Relaxed point defects in ZnMg11Se12 (P3m1)

Each is one defect in a periodic cell, named by the atoms that it adds and removes. Nearby atoms may have rearranged, and its site needn't be the most stable one. Unless it was free, the lattice is the bulk crystal's, which may come from another functional.

One Se vacancy (Mg33Se35Zn3, charge +2), relaxed in r2SCAN+rVV10:
71
Lattice="-5.7412 -9.9441 0 -11.4825 0 0 0 0 -12.7431" pbc="T T T"
Se -7.595 -6.665 -11.185
Se -3.88 -6.665 -11.172
Se -9.569 -3.246 -11.178
Se -1.907 -3.248 -11.175
Se -7.711 -0.027 -11.171
Se -3.762 -0.029 -11.183
Se -11.479 -6.628 -11.148
Se -5.735 -3.312 -11.141
Mg -13.402 -7.734 -9.555
Mg -9.566 -7.737 -9.562
Mg -11.485 -4.416 -9.559
Mg -5.743 -7.52 -9.471
Mg -7.64 -4.41 -9.542
Mg -3.839 -4.415 -9.54
Mg -9.385 -1.213 -9.469
Mg -2.095 -1.21 -9.472
Mg -5.741 -1.121 -9.54
Se -7.615 -8.864 -8.066
Se -11.485 -2.162 -8.06
Se -15.355 -8.866 -8.05
Se -11.486 -8.848 -7.986
Se -13.407 -5.519 -7.982
Se -9.566 -5.521 -7.992
Se -5.747 -5.49 -7.901
Se -7.629 -2.229 -7.9
Se -3.855 -2.225 -7.906
Mg -5.739 -7.75 -6.355
Mg -13.396 -7.733 -6.376
Mg -9.567 -7.733 -6.38
Mg -11.481 -4.418 -6.377
Mg -9.582 -1.093 -6.352
Mg -1.896 -1.094 -6.355
Mg -7.672 -4.427 -6.337
Mg -3.811 -4.428 -6.335
Mg -5.74 -1.086 -6.337
Se -17.22 -9.941 -4.768
Se -13.417 -9.926 -4.764
Se -9.542 -9.928 -4.773
Se -15.307 -6.657 -4.764
Se -7.652 -6.652 -4.773
Se -11.474 -6.627 -4.791
Se -13.367 -3.298 -4.77
Se -9.589 -3.298 -4.767
Se -5.734 -3.311 -4.745
Mg -5.745 -7.763 -3.172
Mg -13.387 -7.727 -3.185
Mg -9.57 -7.733 -3.182
Mg -11.484 -4.422 -3.182
Mg -7.691 -4.438 -3.215
Mg -3.792 -4.437 -3.213
Mg -9.597 -1.086 -3.169
Mg -5.739 -1.064 -3.214
Mg -1.889 -1.087 -3.173
Se -11.492 -8.841 -1.585
Se -13.405 -5.527 -1.585
Se -9.576 -5.523 -1.583
Se -5.748 -5.489 -1.625
Se -7.629 -2.229 -1.625
Se -3.857 -2.224 -1.626
Se -15.38 -8.874 -1.434
Se -7.606 -8.871 -1.448
Se -11.49 -2.138 -1.436
Zn -5.748 -7.471 -0.162
Zn -9.34 -1.232 -0.159
Zn -2.137 -1.232 -0.157
Mg -13.396 -7.732 0
Mg -9.578 -7.731 -0.005
Mg -11.486 -4.423 -0.001
Mg -7.654 -4.415 -0.004
Mg -3.831 -4.417 -0.003
Mg -5.742 -1.108 -0.004

One Se vacancy (Mg33Se35Zn3, charge -2), loosely relaxed in r2SCAN+rVV10:
71
Lattice="-5.7412 -9.9441 0 -11.4825 0 0 0 0 -12.7431" pbc="T T T"
Mg -11.467 -4.276 -12.737
Zn -7.232 -9.487 -12.549
Zn -10.971 -0.197 -11.392
Se -9.361 -9.934 -11.28
Se -15.288 -6.746 -11.159
Se -11.474 -6.664 -11.195
Se -7.652 -6.648 -11.163
Se -13.361 -3.367 -11.1
Se -9.534 -3.402 -11.094
Se -5.692 -3.35 -11.141
Se -7.541 -0.054 -11.147
Mg -13.329 -7.844 -9.593
Mg -9.536 -7.761 -9.642
Mg -5.714 -7.713 -9.569
Mg -11.453 -4.481 -9.582
Mg -7.685 -4.487 -9.574
Mg -3.769 -4.461 -9.572
Mg -9.46 -1.234 -9.573
Mg -5.727 -1.169 -9.569
Mg -1.837 -1.225 -9.61
Se -7.589 -8.91 -8.068
Se -15.275 -8.89 -7.967
Se -11.425 -8.891 -8.009
Se -13.385 -5.607 -7.975
Se -5.727 -5.572 -8.001
Se -3.794 -2.244 -8.005
Se -9.58 -5.598 -7.948
Se -11.465 -2.276 -7.933
Se -7.635 -2.267 -7.947
Mg -13.393 -7.804 -6.387
Mg -9.545 -7.793 -6.421
Mg -5.727 -7.809 -6.382
Mg -7.674 -4.473 -6.383
Mg -3.806 -4.465 -6.396
Mg -11.481 -4.441 -6.359
Mg -5.725 -1.143 -6.385
Mg -1.881 -1.122 -6.357
Mg -9.567 -1.127 -6.311
Se -7.648 -6.637 -4.856
Se -5.737 -3.4 -4.852
Se -3.854 -0.045 -4.872
Se -11.517 -6.643 -4.818
Se -3.847 -6.647 -4.813
Se -9.568 -3.332 -4.764
Se -1.926 -3.329 -4.802
Se -11.467 -0.041 -4.788
Se -7.628 -0.042 -4.799
Mg -9.715 -7.688 -3.298
Mg -5.704 -7.768 -3.183
Mg -13.424 -7.738 -3.209
Mg -7.633 -4.448 -3.182
Mg -3.855 -4.446 -3.176
Mg -5.75 -1.23 -3.211
Mg -11.53 -4.283 -3.13
Mg -1.947 -1.174 -3.051
Mg -9.599 -1.193 -2.928
Se -7.837 -8.742 -1.966
Se -15.255 -8.836 -1.669
Se -3.878 -2.273 -1.663
Se -11.495 -8.868 -1.64
Se -13.394 -5.539 -1.592
Se -9.621 -5.486 -1.634
Se -7.61 -2.294 -1.647
Se -5.731 -5.61 -1.524
Se -11.548 -2.137 -1.527
Zn -5.454 -7.794 -0.08
Mg -9.628 -7.652 -0.108
Mg -5.73 -1.18 -0.075
Mg -13.372 -7.841 -0.04
Mg -7.688 -4.386 -0.004
Mg -3.766 -4.361 -0.026

One Se vacancy (Mg33Se35Zn3, charge +1, atomic moments summing to 0.3 μB), relaxed in r2SCAN+rVV10:
71
Lattice="-5.7412 -9.9441 0 -11.4825 0 0 0 0 -12.7431" pbc="T T T"
Mg -11.486 -4.417 -12.74
Se -3.868 -6.653 -11.17
Se -7.627 -6.642 -11.174
Se -9.569 -3.266 -11.177
Se -1.914 -3.278 -11.17
Se -7.708 -0.024 -11.178
Se -3.804 -0.014 -11.173
Se -11.486 -6.628 -11.144
Se -5.738 -3.312 -11.144
Mg -13.413 -7.737 -9.556
Mg -9.566 -7.739 -9.56
Mg -5.753 -7.672 -9.558
Mg -11.49 -4.41 -9.558
Mg -1.966 -1.129 -9.567
Mg -7.646 -4.413 -9.55
Mg -3.839 -4.415 -9.546
Mg -9.514 -1.144 -9.543
Mg -5.744 -1.117 -9.547
Se -15.343 -8.857 -8.014
Se -7.635 -8.854 -8.021
Se -11.493 -8.842 -7.977
Se -13.405 -5.525 -7.971
Se -9.575 -5.523 -7.981
Se -11.487 -2.18 -8.017
Se -5.746 -5.526 -7.947
Se -7.657 -2.212 -7.942
Se -3.827 -2.208 -7.948
Mg -13.4 -7.735 -6.368
Mg -9.566 -7.734 -6.374
Mg -5.74 -7.743 -6.37
Mg -11.482 -4.414 -6.37
Mg -7.657 -4.422 -6.362
Mg -3.823 -4.419 -6.359
Mg -9.576 -1.098 -6.365
Mg -5.737 -1.1 -6.36
Mg -1.903 -1.098 -6.37
Se -17.22 -9.941 -4.77
Se -13.404 -9.938 -4.765
Se -9.546 -9.937 -4.773
Se -15.311 -6.642 -4.766
Se -11.475 -6.626 -4.784
Se -7.647 -6.64 -4.775
Se -13.377 -3.298 -4.766
Se -9.573 -3.302 -4.767
Se -5.732 -3.312 -4.753
Mg -5.742 -7.758 -3.164
Mg -13.398 -7.735 -3.183
Mg -9.563 -7.736 -3.181
Mg -11.481 -4.412 -3.18
Mg -7.673 -4.436 -3.197
Mg -3.803 -4.424 -3.191
Mg -9.589 -1.09 -3.167
Mg -5.727 -1.08 -3.194
Mg -1.888 -1.087 -3.157
Se -11.493 -8.837 -1.589
Se -13.4 -5.529 -1.59
Se -9.579 -5.526 -1.59
Se -5.745 -5.527 -1.589
Se -7.648 -2.217 -1.597
Se -3.813 -2.201 -1.578
Se -15.364 -8.869 -1.479
Se -7.62 -8.855 -1.487
Se -11.48 -2.155 -1.474
Zn -5.748 -7.601 -0.08
Zn -9.429 -1.185 -0.104
Zn -2.002 -1.148 -0.053
Mg -13.404 -7.735 0.001
Mg -9.574 -7.734 0.001
Mg -7.654 -4.419 -0.001
Mg -3.83 -4.416 0.001
Mg -5.74 -1.108 -0.001

One Se vacancy (Mg33Se35Zn3, charge -1, atomic moments summing to 0.6 μB), relaxed in r2SCAN+rVV10:
71
Lattice="-5.7412 -9.9441 0 -11.4825 0 0 0 0 -12.7431" pbc="T T T"
Zn -6.917 -9.423 -12.059
Zn -11.4 -1.565 -11.96
Se -9.415 -9.888 -11.204
Se -11.481 -6.672 -11.196
Se -9.645 -3.294 -11.169
Se -15.242 -6.613 -11.143
Se -7.716 -6.513 -11.132
Se -13.351 -3.37 -11.148
Se -5.714 -3.297 -11.136
Se -7.595 -0.024 -11.142
Mg -13.344 -7.815 -9.589
Mg -9.56 -7.724 -9.598
Mg -5.76 -7.572 -9.649
Mg -11.482 -4.484 -9.58
Mg -9.417 -1.157 -9.608
Mg -1.943 -1.198 -9.616
Mg -5.715 -1.073 -9.575
Mg -7.665 -4.395 -9.535
Mg -3.816 -4.411 -9.547
Se -15.351 -8.879 -8.084
Se -7.59 -8.862 -8.085
Se -11.449 -8.845 -7.958
Se -13.387 -5.572 -7.976
Se -9.581 -5.545 -7.95
Se -5.746 -5.524 -7.977
Se -11.468 -2.202 -8.035
Se -7.641 -2.224 -7.956
Se -3.808 -2.214 -7.981
Mg -13.403 -7.776 -6.387
Mg -9.541 -7.761 -6.386
Mg -5.729 -7.789 -6.394
Mg -11.478 -4.429 -6.378
Mg -7.674 -4.442 -6.365
Mg -3.8 -4.444 -6.38
Mg -5.722 -1.107 -6.367
Mg -1.867 -1.107 -6.356
Mg -9.583 -1.107 -6.348
Se -5.733 -3.364 -4.851
Se -11.484 -6.656 -4.791
Se -15.315 -6.641 -4.826
Se -7.63 -6.649 -4.812
Se -13.383 -3.328 -4.807
Se -9.566 -3.321 -4.794
Se -11.468 -0.033 -4.778
Se -7.652 -0.029 -4.805
Se -3.802 -0.029 -4.818
Mg -13.427 -7.766 -3.207
Mg -9.575 -7.761 -3.227
Mg -5.714 -7.771 -3.156
Mg -11.487 -4.441 -3.204
Mg -7.639 -4.408 -3.196
Mg -3.844 -4.412 -3.189
Mg -5.737 -1.21 -3.196
Mg -9.569 -1.168 -2.985
Mg -1.936 -1.154 -3.006
Se -7.673 -8.832 -1.676
Se -11.471 -8.864 -1.634
Se -15.283 -8.847 -1.631
Se -13.405 -5.574 -1.618
Se -9.575 -5.546 -1.634
Se -11.497 -2.271 -1.603
Se -7.614 -2.263 -1.65
Se -3.866 -2.255 -1.648
Se -5.733 -5.557 -1.545
Mg -9.567 -7.714 -0.072
Zn -5.346 -7.628 -0.083
Mg -11.503 -4.522 -0.074
Mg -5.729 -1.139 -0.068
Mg -13.386 -7.853 -0.042
Mg -7.676 -4.346 -0.038
Mg -3.793 -4.339 -0.045

One Mg vacancy (Mg32Se36Zn3, charge -2), loosely relaxed in r2SCAN+rVV10:
71
Lattice="-5.7412 -9.9441 0 -11.4825 0 0 0 0 -12.7431" pbc="T T T"
Se -11.472 -6.631 -11.153
Se -7.64 -6.636 -11.167
Se -3.837 -6.646 -11.186
Se -5.741 -3.304 -11.164
Se -1.901 -3.285 -11.197
Se -11.434 -0.018 -11.175
Se -3.808 0 -11.173
Se -9.558 -3.279 -11.132
Se -7.676 -0.017 -11.13
Mg -13.393 -7.742 -9.565
Mg -9.555 -7.74 -9.564
Mg -5.742 -7.738 -9.596
Mg -11.473 -4.415 -9.567
Mg -7.653 -4.429 -9.56
Mg -3.826 -4.42 -9.592
Mg -9.561 -1.103 -9.558
Mg -5.733 -1.094 -9.561
Mg -1.905 -1.092 -9.599
Se -15.317 -8.832 -7.95
Se -11.474 -8.835 -7.971
Se -7.655 -8.84 -7.979
Se -13.415 -5.514 -8.012
Se -9.569 -5.537 -7.969
Se -5.722 -5.519 -7.997
Se -11.49 -2.211 -7.955
Se -3.823 -2.23 -8.003
Se -7.648 -2.22 -7.944
Mg -13.38 -7.705 -6.364
Mg -5.755 -7.704 -6.363
Mg -7.63 -4.455 -6.358
Mg -11.499 -4.446 -6.364
Mg -3.824 -4.42 -6.36
Mg -9.567 -1.105 -6.358
Mg -5.699 -1.105 -6.361
Mg -1.942 -1.105 -6.366
Mg -9.557 -7.736 -6.134
Se -17.216 -9.941 -4.77
Se -15.303 -6.635 -4.76
Se -11.534 -6.598 -4.836
Se -7.588 -6.605 -4.813
Se -13.388 -3.312 -4.765
Se -9.561 -3.308 -4.779
Se -5.738 -3.309 -4.752
Se -3.814 -0.068 -4.82
Se -7.658 -0.002 -4.775
Mg -13.319 -7.734 -3.187
Mg -5.807 -7.737 -3.159
Mg -11.443 -4.492 -3.189
Mg -7.697 -4.492 -3.176
Mg -3.825 -4.423 -3.18
Mg -9.578 -1.104 -3.154
Mg -1.948 -1.052 -3.163
Mg -5.702 -1.031 -3.179
Se -15.341 -8.851 -1.554
Se -13.398 -5.529 -1.588
Se -5.749 -5.541 -1.567
Se -11.494 -2.199 -1.563
Se -7.681 -2.205 -1.57
Se -3.828 -2.209 -1.574
Se -11.543 -8.863 -1.55
Se -7.597 -8.886 -1.475
Se -9.579 -5.471 -1.549
Mg -9.589 -7.73 -0.209
Mg -13.392 -7.775 -0.008
Zn -5.79 -7.809 -0.025
Mg -11.443 -4.41 -0.01
Mg -7.697 -4.421 -0.009
Mg -3.828 -4.423 -0.013
Zn -9.593 -1.101 -0.038
Mg -5.766 -1.069 -0.011
Zn -1.867 -1.046 -0.025

One Zn vacancy (Mg33Se36Zn2, charge -2), relaxed in r2SCAN+rVV10:
71
Lattice="-5.7412 -9.9441 0 -11.4825 0 0 0 0 -12.7431" pbc="T T T"
Mg -13.434 -7.802 -12.738
Mg -11.442 -4.357 -12.736
Se -5.775 -9.912 -11.18
Se -11.477 -6.63 -11.161
Se -7.63 -6.637 -11.186
Se -3.827 -6.628 -11.155
Se -1.91 -3.302 -11.165
Se -3.802 -0.011 -11.19
Se -13.337 -9.923 -11.113
Se -9.559 -3.366 -11.112
Se -5.734 -3.316 -11.136
Mg -9.562 -1.105 -9.802
Mg -13.379 -7.772 -9.574
Mg -5.762 -7.764 -9.608
Mg -9.554 -7.742 -9.585
Mg -11.44 -4.415 -9.576
Mg -7.691 -4.428 -9.573
Mg -3.825 -4.419 -9.57
Mg -5.747 -1.075 -9.573
Mg -1.894 -1.065 -9.611
Se -15.322 -8.859 -7.981
Se -13.383 -5.534 -7.986
Se -5.762 -5.541 -7.984
Se -11.485 -2.2 -7.979
Se -7.671 -2.205 -7.964
Se -3.825 -2.195 -7.984
Se -11.466 -8.83 -7.934
Se -7.672 -8.832 -7.943
Se -9.574 -5.554 -7.931
Mg -13.411 -7.752 -6.371
Mg -5.734 -7.754 -6.372
Mg -11.474 -4.403 -6.368
Mg -7.667 -4.409 -6.373
Mg -3.83 -4.422 -6.4
Mg -9.576 -1.105 -6.37
Mg -5.757 -1.107 -6.374
Mg -1.897 -1.104 -6.372
Mg -9.567 -7.738 -6.346
Se -11.498 -6.622 -4.765
Se -7.635 -6.625 -4.755
Se -3.832 -6.608 -4.81
Se -9.571 -3.297 -4.765
Se -5.724 -3.331 -4.813
Se -1.933 -3.324 -4.811
Se -11.475 -0.005 -4.764
Se -7.667 -0.004 -4.771
Se -3.823 -0.016 -4.76
Mg -13.449 -7.729 -3.169
Mg -9.569 -7.741 -3.175
Mg -11.516 -4.386 -3.17
Mg -7.638 -4.393 -3.167
Mg -3.838 -4.42 -3.162
Mg -5.757 -1.146 -3.169
Mg -5.712 -7.738 -3.137
Mg -1.907 -1.137 -3.138
Mg -9.59 -1.107 -2.936
Se -7.654 -8.85 -1.563
Se -15.332 -8.794 -1.594
Se -11.492 -8.836 -1.605
Se -13.398 -5.529 -1.582
Se -9.585 -5.533 -1.607
Se -5.752 -5.542 -1.559
Se -11.55 -2.228 -1.591
Se -7.616 -2.238 -1.632
Se -3.827 -2.209 -1.569
Zn -5.664 -7.843 -0.002
Mg -9.561 -7.739 -0.002
Mg -7.692 -4.36 -0.002
Mg -3.83 -4.418 -0.002
Mg -5.808 -1.11 -0.005
Zn -1.77 -1.085 -0.002

One interstitial Se atom (Mg33Se37Zn3, charge -2), loosely relaxed in r2SCAN+rVV10:
73
Lattice="-5.7412 -9.9441 0 -11.4825 0 0 0 0 -12.7431" pbc="T T T"
Zn -1.969 -1.141 -12.562
Zn -5.703 -7.643 -12.542
Zn -9.501 -1.126 -12.486
Se -13.401 -9.934 -11.175
Se -9.544 -9.942 -11.186
Se -15.298 -6.639 -11.175
Se -11.471 -6.627 -11.21
Se -7.633 -6.647 -11.18
Se -13.378 -3.299 -11.186
Se -9.573 -3.3 -11.171
Se -5.736 -3.314 -11.166
Se -11.484 -0.006 -10.32
Mg -13.398 -7.738 -9.585
Mg -9.55 -7.742 -9.594
Mg -11.481 -4.407 -9.59
Mg -7.645 -4.419 -9.586
Mg -3.834 -4.413 -9.586
Mg -5.738 -1.117 -9.586
Mg -5.739 -7.682 -9.42
Mg -9.526 -1.131 -9.401
Mg -1.963 -1.135 -9.429
Se -11.48 -8.835 -8.04
Se -13.391 -5.527 -8.041
Se -9.574 -5.529 -8.035
Se -5.747 -5.502 -7.985
Se -7.638 -2.227 -7.982
Se -3.852 -2.226 -7.995
Se -15.234 -8.795 -7.826
Se -7.738 -8.797 -7.824
Se -11.489 -2.302 -7.823
Mg -13.414 -7.748 -6.403
Mg -9.549 -7.746 -6.401
Mg -11.479 -4.398 -6.401
Mg -7.667 -4.426 -6.381
Mg -3.822 -4.428 -6.388
Mg -5.748 -1.097 -6.386
Mg -5.741 -7.749 -6.295
Mg -9.579 -1.096 -6.285
Mg -1.901 -1.095 -6.303
Se -11.476 -6.627 -4.916
Se -17.218 -9.942 -4.756
Se -7.647 -6.564 -4.833
Se -3.828 -6.563 -4.844
Se -9.509 -3.339 -4.832
Se -1.978 -3.343 -4.847
Se -7.599 -0.035 -4.836
Se -3.887 -0.043 -4.846
Se -5.745 -3.319 -4.75
Mg -13.284 -7.672 -3.325
Mg -9.674 -7.673 -3.32
Mg -11.481 -4.539 -3.32
Mg -7.666 -4.419 -3.186
Mg -3.82 -4.434 -3.191
Mg -5.755 -1.099 -3.188
Mg -5.759 -7.785 -3.067
Mg -1.918 -1.105 -3.1
Mg -9.635 -1.08 -3.038
Se -15.034 -8.661 -1.936
Se -7.949 -8.711 -1.947
Se -11.531 -2.531 -1.936
Se -11.484 -8.83 -1.625
Se -13.385 -5.53 -1.625
Se -9.571 -5.526 -1.627
Se -5.742 -5.561 -1.532
Se -7.692 -2.19 -1.536
Se -3.828 -2.21 -1.544
Se -17.196 -9.933 -0.547
Mg -9.53 -7.757 -0.117
Mg -13.419 -7.748 -0.118
Mg -11.482 -4.382 -0.114
Mg -7.674 -4.426 -0.03
Mg -3.802 -4.432 -0.033
Mg -5.744 -1.082 -0.034

One interstitial Se atom (Mg33Se37Zn3, charge -1, atomic moments summing to 0.6 μB), relaxed in r2SCAN+rVV10:
73
Lattice="-5.7412 -9.9441 0 -11.4825 0 0 0 0 -12.7431" pbc="T T T"
Zn -5.706 -7.498 -12.699
Zn -9.338 -1.202 -12.689
Zn -2.102 -1.236 -12.72
Se -13.404 -9.932 -11.174
Se -9.538 -9.94 -11.188
Se -15.305 -6.645 -11.175
Se -11.471 -6.627 -11.21
Se -7.638 -6.648 -11.187
Se -13.375 -3.301 -11.184
Se -9.576 -3.294 -11.185
Se -5.738 -3.314 -11.172
Se -5.746 -9.94 -10.197
Mg -13.391 -7.731 -9.574
Mg -9.564 -7.738 -9.582
Mg -11.481 -4.419 -9.58
Mg -7.653 -4.417 -9.585
Mg -3.832 -4.413 -9.582
Mg -5.736 -1.11 -9.584
Mg -5.742 -7.581 -9.458
Mg -9.444 -1.176 -9.457
Mg -2.046 -1.183 -9.462
Se -11.486 -8.843 -8.03
Se -13.402 -5.524 -8.031
Se -9.57 -5.525 -8.029
Se -5.746 -5.468 -7.964
Se -7.612 -2.237 -7.965
Se -3.883 -2.241 -7.971
Se -15.239 -8.798 -7.852
Se -11.489 -2.3 -7.85
Se -7.739 -8.796 -7.846
Mg -13.405 -7.739 -6.397
Mg -9.569 -7.736 -6.398
Mg -11.485 -4.416 -6.399
Mg -7.674 -4.429 -6.373
Mg -3.815 -4.429 -6.372
Mg -5.746 -1.088 -6.373
Mg -5.742 -7.744 -6.34
Mg -9.578 -1.101 -6.341
Mg -1.907 -1.1 -6.344
Se -11.482 -6.63 -4.86
Se -17.22 -9.943 -4.799
Se -7.652 -6.584 -4.826
Se -3.829 -6.581 -4.825
Se -9.528 -3.334 -4.826
Se -1.959 -3.334 -4.831
Se -7.617 -0.027 -4.822
Se -3.867 -0.029 -4.832
Se -5.746 -3.316 -4.729
Mg -13.346 -7.704 -3.285
Mg -9.623 -7.709 -3.287
Mg -11.488 -4.483 -3.288
Mg -5.753 -7.751 -3.158
Mg -7.696 -4.442 -3.211
Mg -3.793 -4.442 -3.208
Mg -9.594 -1.098 -3.152
Mg -5.744 -1.062 -3.21
Mg -1.918 -1.106 -3.168
Se -7.834 -8.757 -1.888
Se -15.145 -8.732 -1.874
Se -11.504 -2.411 -1.886
Se -11.487 -8.838 -1.616
Se -13.395 -5.528 -1.613
Se -9.573 -5.529 -1.624
Se -5.743 -5.527 -1.56
Se -7.662 -2.206 -1.559
Se -3.844 -2.22 -1.562
Mg -13.427 -7.752 -0.101
Mg -9.525 -7.761 -0.105
Mg -11.48 -4.376 -0.105
Mg -7.681 -4.436 -0.018
Mg -3.801 -4.435 -0.015
Mg -5.737 -1.075 -0.015
Se -11.463 0 -0.045

One interstitial Mg atom (Mg34Se36Zn3, charge +2), relaxed in r2SCAN+rVV10:
73
Lattice="-5.7412 -9.9441 0 -11.4825 0 0 0 0 -12.7431" pbc="T T T"
Mg -13.371 -7.635 -12.682
Mg -9.591 -7.629 -12.688
Mg -11.475 -4.393 -12.728
Mg -7.641 -4.385 -12.717
Mg -3.834 -4.399 -12.722
Mg -5.747 -1.018 -12.72
Mg -5.739 -7.413 -12.614
Zn -9.012 -1.256 -12.545
Zn -2.518 -1.32 -12.529
Se -1.898 -3.252 -11.157
Se -9.557 -3.233 -11.158
Se -13.341 -9.84 -11.093
Se -9.604 -9.832 -11.105
Se -11.475 -6.534 -11.096
Se -7.669 -6.528 -11.088
Se -3.799 -6.531 -11.09
Se -5.727 -3.231 -11.15
Se -5.73 -9.838 -10.968
Mg -13.395 -7.612 -9.472
Mg -9.565 -7.605 -9.471
Mg -5.738 -7.59 -9.463
Mg -11.47 -4.341 -9.483
Mg -7.623 -4.316 -9.507
Mg -3.847 -4.321 -9.506
Mg -5.734 -1.072 -9.489
Mg -9.543 -1.028 -9.491
Mg -1.921 -1.025 -9.497
Se -11.483 -8.777 -7.952
Se -15.314 -8.764 -7.924
Se -7.653 -8.762 -7.926
Se -13.408 -5.429 -7.94
Se -9.556 -5.426 -7.938
Se -5.739 -5.431 -7.905
Se -11.48 -2.132 -7.937
Se -7.651 -2.134 -7.925
Se -3.825 -2.134 -7.932
Mg -13.407 -7.677 -6.359
Mg -9.552 -7.677 -6.358
Mg -11.479 -4.338 -6.363
Mg -5.739 -7.683 -6.323
Mg -7.646 -4.343 -6.331
Mg -3.825 -4.343 -6.333
Mg -9.577 -1.038 -6.329
Mg -5.736 -1.033 -6.334
Mg -1.9 -1.036 -6.333
Se -11.477 -6.587 -4.804
Se -9.561 -3.272 -4.757
Se -1.904 -3.271 -4.758
Se -13.404 -9.872 -4.733
Se -9.552 -9.871 -4.737
Se -5.737 -9.892 -4.71
Se -7.654 -6.586 -4.739
Se -3.816 -6.591 -4.734
Se -5.731 -3.238 -4.71
Mg -13.348 -7.662 -3.204
Mg -9.613 -7.659 -3.205
Mg -5.742 -7.662 -3.172
Mg -11.482 -4.472 -3.241
Mg -7.668 -4.402 -3.195
Mg -3.803 -4.409 -3.198
Mg -9.546 -1.097 -3.169
Mg -1.933 -1.094 -3.173
Mg -5.744 -0.981 -3.198
Se -11.478 -2.267 -1.657
Se -11.491 -8.773 -1.556
Se -13.409 -5.494 -1.575
Se -9.56 -5.486 -1.576
Se -5.743 -5.452 -1.584
Se -7.624 -2.17 -1.583
Se -3.867 -2.169 -1.599
Se -15.346 -8.828 -1.467
Se -7.642 -8.801 -1.492
Zn -11.522 -0.19 -0.573

One interstitial Zn atom (Mg33Se36Zn4, charge +2), relaxed in r2SCAN+rVV10:
73
Lattice="-5.7412 -9.9441 0 -11.4825 0 0 0 0 -12.7431" pbc="T T T"
Mg -13.361 -7.714 -12.741
Zn -5.699 -7.209 -12.605
Zn -2.419 -1.398 -12.611
Zn -9.098 -1.335 -12.575
Se -13.352 -9.926 -11.152
Se -9.578 -9.927 -11.179
Se -15.274 -6.606 -11.159
Se -7.65 -6.622 -11.182
Se -13.385 -3.336 -11.18
Se -9.555 -3.328 -11.173
Se -5.732 -3.311 -11.195
Se -11.468 -6.623 -11.144
Se -17.202 -9.942 -10.969
Mg -13.379 -7.724 -9.515
Mg -9.569 -7.724 -9.526
Mg -5.733 -7.705 -9.528
Mg -11.473 -4.428 -9.524
Mg -7.61 -4.399 -9.55
Mg -3.86 -4.391 -9.545
Mg -9.536 -1.119 -9.518
Mg -5.73 -1.149 -9.542
Mg -1.922 -1.113 -9.537
Se -11.481 -8.859 -7.997
Se -15.308 -8.838 -7.963
Se -7.658 -8.837 -7.971
Se -13.414 -5.513 -7.997
Se -9.549 -5.515 -8.002
Se -5.741 -5.519 -7.963
Se -11.482 -2.214 -7.967
Se -7.648 -2.214 -7.96
Se -3.829 -2.211 -7.97
Mg -13.409 -7.742 -6.4
Mg -9.556 -7.741 -6.405
Mg -5.742 -7.749 -6.367
Mg -11.481 -4.406 -6.404
Mg -7.652 -4.419 -6.376
Mg -3.829 -4.418 -6.376
Mg -9.581 -1.098 -6.363
Mg -5.74 -1.106 -6.374
Mg -1.903 -1.098 -6.372
Se -13.406 -9.933 -4.776
Se -9.567 -9.935 -4.793
Se -15.305 -6.643 -4.78
Se -11.482 -6.63 -4.848
Se -7.66 -6.636 -4.789
Se -13.385 -3.319 -4.793
Se -9.577 -3.315 -4.788
Se -0.001 0 -4.754
Se -5.74 -3.313 -4.739
Mg -13.353 -7.707 -3.255
Mg -9.625 -7.708 -3.263
Mg -11.488 -4.48 -3.263
Mg -5.754 -7.717 -3.196
Mg -3.782 -4.456 -3.244
Mg -7.707 -4.446 -3.242
Mg -9.564 -1.121 -3.191
Mg -1.944 -1.121 -3.206
Mg -5.752 -1.047 -3.241
Se -11.497 -8.834 -1.615
Se -7.685 -8.841 -1.598
Se -13.401 -5.536 -1.616
Se -9.579 -5.529 -1.62
Se -5.751 -5.501 -1.623
Se -11.501 -2.231 -1.596
Se -7.649 -2.221 -1.614
Se -3.87 -2.232 -1.637
Se -15.332 -8.844 -1.536
Zn -0.051 -0.028 -0.582
Mg -9.591 -7.715 -0.014
Mg -11.476 -4.449 -0.014
Mg -7.667 -4.427 -0.022
Mg -3.815 -4.432 -0.025
Mg -5.747 -1.087 -0.023
